Relaxed surfaces of GeMoRu (F-43m)

Miller indices refer to the conventional cell with roughly a = 5.9 Å. A slab's termination, or an adsorbate's site, needn't be the most stable one. Unless it was free, the lattice is the bulk crystal's, which may come from another functional.

A (111) slab (5 Ge, 5 Mo and 5 Ru atoms), relaxed in r2SCAN with the first 7 atoms held:
15
Lattice="4.1369 0 0 -2.0685 3.5827 0 0 0 29.7801" pbc="T T F"
Ru 0 0 11.512
Ge 0 2.388 12.357
Mo 0 0 14.046
Ru 0 2.388 14.89
Ge 2.068 1.194 15.734
Mo 0 2.388 17.423
Ru 2.068 1.194 18.268
Mo 0 2.388 7.407
Ru 2.068 1.194 8.156
Ge 0 0 8.939
Mo 2.068 1.194 10.697
Ge 0 0 19.106
Mo 2.068 1.194 20.832
Ru 0 0 21.588
Ge 0 2.388 22.212

A (311) slab (9 Ge, 9 Mo and 9 Ru atoms), relaxed in r2SCAN with the first 12 atoms held:
27
Lattice="4.1369 0 0 -2.0685 6.8603 0 0 0 30.0149" pbc="T T F"
Ge 0 3.742 11.7
Ru 0 1.247 12.141
Mo 2.068 5.613 12.582
Ge 2.068 0.624 13.464
Ru 0 4.989 13.905
Mo 0 2.495 14.346
Ge 2.068 4.366 15.228
Ru 2.068 1.871 15.669
Mo 0 6.237 16.11
Ge 0 1.247 16.992
Ru 2.068 5.613 17.433
Mo 2.068 3.118 17.874
Ge 2.068 3.48 7.853
Ru 2.068 0.915 8.591
Mo 0 5.077 9.002
Mo 0 2.56 9.205
Ge 2.068 6.841 9.811
Ru 2.068 4.398 10.361
Mo 2.068 1.846 10.855
Ge 0 4.976 18.755
Ru 0 2.473 19.192
Mo 2.068 6.854 19.668
Ge 2.068 1.754 20.456
Ru 0 6.143 20.945
Mo 0 3.627 21.415
Ge 2.068 5.342 22.065
Ru 2.068 2.942 22.574

A (210) slab (20 Ge, 20 Mo and 20 Ru atoms), relaxed in r2SCAN:
60
Lattice="5.8505 0 0 0 13.0821 0 0 0 27.6621" pbc="T T F"
Ge 2.301 10.92 7.691
Ru 1.469 8.677 8.025
Ru 4.473 2.039 8.075
Ge 2.812 6.655 8.419
Ge 0.1 0.004 8.52
Mo 3.011 0.111 8.658
Mo 5.8 6.565 8.652
Mo 4.212 4.589 8.996
Ru 1.374 4.627 9.238
Ru 4.302 11.225 9.274
Mo 0.027 2.551 9.911
Ge 2.801 2.593 9.877
Mo 2.867 9.16 9.86
Ge 5.761 9.229 9.878
Ru 4.357 7.174 10.522
Ru 1.492 0.611 10.603
Ge 0.005 5.245 11.244
Mo 2.846 5.255 11.219
Mo 5.836 11.762 11.178
Ge 2.916 11.741 11.259
Ru 4.365 3.299 11.811
Ru 1.419 9.804 11.866
Mo 2.923 1.311 12.532
Ge 5.819 1.304 12.521
Ge 2.895 7.85 12.502
Mo 5.794 7.862 12.507
Ru 1.414 5.893 13.211
Ru 4.37 12.424 13.198
Ge 2.912 3.919 13.815
Mo 5.823 3.924 13.832
Mo 2.897 10.467 13.83
Ge 5.837 10.472 13.847
Ru 1.445 1.967 14.464
Ru 4.34 8.497 14.451
Ge 2.894 0.004 15.141
Mo 5.849 13.08 15.13
Mo 2.869 6.529 15.155
Ge 5.82 6.54 15.16
Ru 4.344 4.587 15.796
Ru 1.439 11.091 15.851
Ge 5.841 2.65 16.403
Ge 2.93 9.145 16.418
Mo 5.771 9.136 16.443
Mo 2.91 2.628 16.484
Ru 4.417 0.697 17.06
Ru 1.431 7.217 17.14
Ge 2.836 5.161 17.785
Mo 5.792 5.23 17.802
Mo 2.952 11.84 17.751
Ge 5.726 11.797 17.786
Ru 1.376 3.165 18.389
Ru 4.299 9.764 18.424
Mo 1.287 9.801 18.666
Mo 0.086 1.197 19.004
Mo 2.875 7.825 19.01
Ge 3.025 1.304 19.142
Ge 5.737 7.736 19.243
Ru 4.394 5.714 19.637
Ru 1.548 12.352 19.587
Ge 5.227 3.47 19.971

A (211) slab (10 Ge, 10 Mo and 10 Ru atoms), relaxed in r2SCAN with the first 9 atoms held:
30
Lattice="4.1369 0 0 0 10.1334 0 0 0 26.5223" pbc="T T F"
Ru 0 0.844 12.067
Ge 0 3.378 12.067
Mo 0 8.444 12.067
Ge 2.068 0 13.261
Mo 2.068 5.067 13.261
Ru 2.068 7.6 13.261
Mo 0 1.689 14.455
Ru 0 4.222 14.455
Ge 0 6.756 14.455
Ge 2.068 3.698 8.26
Ru 2.068 0.973 8.553
Mo 2.068 8.569 8.561
Mo 0 2.574 9.4
Mo 0 5.137 9.617
Ru 0 7.673 9.647
Ge 0 10.099 9.579
Ru 2.068 4.231 10.847
Ge 2.068 6.771 10.833
Mo 2.068 1.654 10.927
Ru 2.068 0.826 15.616
Ge 2.068 3.354 15.622
Mo 2.068 8.421 15.694
Ge 0 10.048 16.705
Ru 0 7.549 16.828
Mo 0 5.013 16.893
Ge 2.068 6.559 17.81
Mo 2.068 1.526 18.047
Ru 2.068 4.057 17.976
Ru 0 0.597 19.016
Ge 0 3.066 18.965

A (110) slab (8 Ge, 8 Mo and 8 Ru atoms), relaxed in r2SCAN:
24
Lattice="4.1369 0 0 0 5.8505 0 0 0 29.0593" pbc="T T F"
Ge 0 5.812 7.255
Ru 2.068 1.542 7.367
Mo 0 2.976 7.375
Mo 2.068 0.019 9.292
Ru 0 4.36 9.345
Ge 2.068 2.923 9.397
Ru 2.068 1.451 11.433
Mo 0 2.91 11.445
Ge 0 5.835 11.413
Ge 2.068 2.912 13.502
Ru 0 4.373 13.489
Mo 2.068 5.839 13.489
Ru 2.068 1.448 15.57
Mo 0 2.914 15.57
Ge 0 5.837 15.557
Ge 2.068 2.91 17.647
Ru 0 4.377 17.626
Mo 2.068 5.835 17.615
Ru 2.068 1.434 19.714
Ge 0 5.849 19.662
Mo 0 2.944 19.768
Mo 2.068 0.051 21.685
Ru 0 4.467 21.692
Ge 2.068 2.887 21.804

A (331) slab (20 Ge, 20 Mo and 20 Ru atoms), relaxed in r2SCAN with the first 22 atoms held:
60
Lattice="8.2739 0 0 2.0685 9.0162 0 0 0 28.002" pbc="T T F"
Ru 2.068 2.373 11.652
Ru 6.205 2.373 11.652
Ge 4.137 0.949 11.988
Ge 8.274 0.949 11.988
Mo 2.068 7.118 12.659
Mo 6.205 7.118 12.659
Ru 4.137 5.694 12.994
Ru 8.274 5.694 12.994
Ge 2.068 4.271 13.33
Ge 6.205 4.271 13.33
Mo 2.068 1.424 14.001
Mo 6.205 1.424 14.001
Ru 0 0 14.337
Ru 4.137 0 14.337
Ge 4.137 7.593 14.672
Ge 8.274 7.593 14.672
Mo 4.137 4.745 15.343
Mo 8.274 4.745 15.343
Ru 2.068 3.322 15.679
Ru 6.205 3.322 15.679
Ge 4.137 1.898 16.014
Ge 8.274 1.898 16.014
Mo 4.154 2.747 7.507
Ru 6.228 1.33 7.801
Ru 2.067 1.358 7.791
Ge 2.099 8.708 7.86
Ge 6.203 8.916 7.928
Mo 2.109 6.21 8.72
Mo 6.178 6.238 8.686
Ru 4.156 4.71 8.929
Ru 8.271 4.823 8.99
Ge 2.038 3.345 9.255
Ge 6.251 3.334 9.259
Mo 2.066 0.464 9.959
Mo 6.205 0.452 9.971
Ru 2.072 8.015 10.337
Ru 6.194 8.023 10.321
Ge 4.141 6.602 10.638
Ge 8.267 6.623 10.649
Mo 8.275 3.791 11.241
Mo 4.136 3.793 11.312
Mo 6.204 8.123 16.613
Mo 2.067 8.086 16.72
Ru 4.151 6.666 17.046
Ru 8.259 6.672 17.049
Ge 2.065 5.241 17.29
Ge 6.208 5.2 17.26
Mo 2.086 2.361 18.067
Mo 6.186 2.384 18.104
Ru 8.28 1.002 18.348
Ru 4.132 0.954 18.41
Ge 8.383 8.614 18.843
Ge 4.023 8.599 18.855
Mo 6.209 7.279 19.079
Mo 4.08 5.793 19.343
Mo 8.324 5.802 19.349
Ru 2.074 4.35 19.581
Ru 6.196 4.429 19.57
Ge 4.151 3.046 19.829
Ge 8.257 3.066 19.801
